Relaxed crystal structures

Pt4SiP7 (R3), relaxed in r2SCAN:
{"group": "R3", "cell": {"a": 8.151, "c": 9.895}, "sites": [["Pt", "3a", 0, 0, 0], ["Pt", "9b", 0.0003, 0.5004, 0.9998], ["Si", "3a", 0, 0, 0.6108], ["P", "3a", 0, 0, 0.3882], ["P", "9b", 0.0197, 0.76, 0.8695], ["P", "9b", 0.0931, 0.4057, 0.7966]]}

Pt4PbP6 (C2/c), relaxed in r2SCAN:
{"group": "C2/c", "cell": {"a": 8.235, "b": 8.024, "c": 11.449, "beta": 90.7}, "sites": [["Pt", "4a", 0, 0, 0], ["Pt", "4b", 0, 0.5, 0], ["Pt", "8f", 0.282, 0.2093, 0.2498], ["Pb", "4e", 0, 0.4086, 0.25], ["P", "8f", 0.1373, 0.253, 0.9491], ["P", "8f", 0.7507, 0.135, 0.0518], ["P", "8f", 0.1089, 0.9801, 0.1948]]}

Pt4BiP6 (C2/c), relaxed in r2SCAN:
{"group": "C2/c", "cell": {"a": 8.213, "b": 8.033, "c": 11.456, "beta": 90.74}, "sites": [["Pt", "4a", 0, 0, 0], ["Pt", "4b", 0, 0.5, 0], ["Pt", "8f", 0.2781, 0.2124, 0.25], ["Bi", "4e", 0, 0.4182, 0.25], ["P", "8f", 0.1383, 0.2526, 0.9481], ["P", "8f", 0.7512, 0.1359, 0.0525], ["P", "8f", 0.1088, 0.9812, 0.195]]}

Pt4PbAs4P2 (Cc), relaxed in r2SCAN:
{"group": "Cc", "cell": {"a": 8.426, "b": 8.286, "c": 11.8, "beta": 89.83}, "sites": [["Pt", "4a", 0.0114, -0.0003, 0.0024], ["Pt", "4a", 0, 0.4872, 0], ["Pt", "4a", 0.2871, 0.2076, 0.2585], ["Pt", "4a", 0.7161, 0.7896, 0.7597], ["Pb", "4a", 0.0027, 0.4058, 0.2513], ["P", "4a", 0.1361, 0.2492, 0.9515], ["As", "4a", 0.8692, 0.7432, 0.0546], ["As", "4a", 0.7526, 0.1302, 0.0576], ["P", "4a", 0.2536, 0.8663, 0.9496], ["As", "4a", 0.1202, 0.9801, 0.1964], ["As", "4a", 0.8864, 0.0195, 0.8139]]}

Pt4BiAs4P2 (Cc), relaxed in r2SCAN:
{"group": "Cc", "cell": {"a": 8.393, "b": 8.294, "c": 11.808, "beta": 89.82}, "sites": [["Pt", "4a", 0.0114, -0.0001, 0.0024], ["Pt", "4a", -0.0001, 0.4873, 0.0003], ["Pt", "4a", 0.2822, 0.2109, 0.2585], ["Pt", "4a", 0.7201, 0.7867, 0.7596], ["Bi", "4a", 0.0021, 0.4165, 0.2508], ["P", "4a", 0.137, 0.2488, 0.9505], ["As", "4a", 0.8681, 0.744, 0.0556], ["As", "4a", 0.7527, 0.1315, 0.0583], ["P", "4a", 0.253, 0.8658, 0.9489], ["As", "4a", 0.1197, 0.9808, 0.1965], ["As", "4a", 0.886, 0.0188, 0.814]]}

Pt4TlAs4P2 (Cc), relaxed in r2SCAN:
{"group": "Cc", "cell": {"a": 8.498, "b": 8.206, "c": 11.791, "beta": 89.71}, "sites": [["Pt", "4a", 0.0114, -0.0001, 0.0024], ["Pt", "4a", -0.0005, 0.4875, 0.0004], ["Pt", "4a", 0.2849, 0.2049, 0.2585], ["Pt", "4a", 0.7168, 0.7924, 0.7602], ["Tl", "4a", 0.0023, 0.4057, 0.2531], ["P", "4a", 0.1372, 0.2511, 0.9508], ["As", "4a", 0.8665, 0.7424, 0.0557], ["As", "4a", 0.75, 0.1289, 0.0574], ["P", "4a", 0.2552, 0.8677, 0.9503], ["As", "4a", 0.1184, 0.9763, 0.1971], ["As", "4a", 0.8865, 0.0232, 0.8134]]}

Pt4TlAs4P2 (C2/c), relaxed in r2SCAN:
{"group": "C2/c", "cell": {"a": 8.614, "b": 8.114, "c": 11.822, "beta": 92.79}, "sites": [["Pt", "4a", 0, 0, 0], ["Pt", "4b", 0, 0.5, 0], ["Pt", "8f", 0.2726, 0.2122, 0.2498], ["Tl", "4e", 0, 0.4165, 0.25], ["As", "8f", 0.1337, 0.2551, 0.942], ["As", "8f", 0.7526, 0.1269, 0.0549], ["P", "8f", 0.1068, 0.9773, 0.197]]}
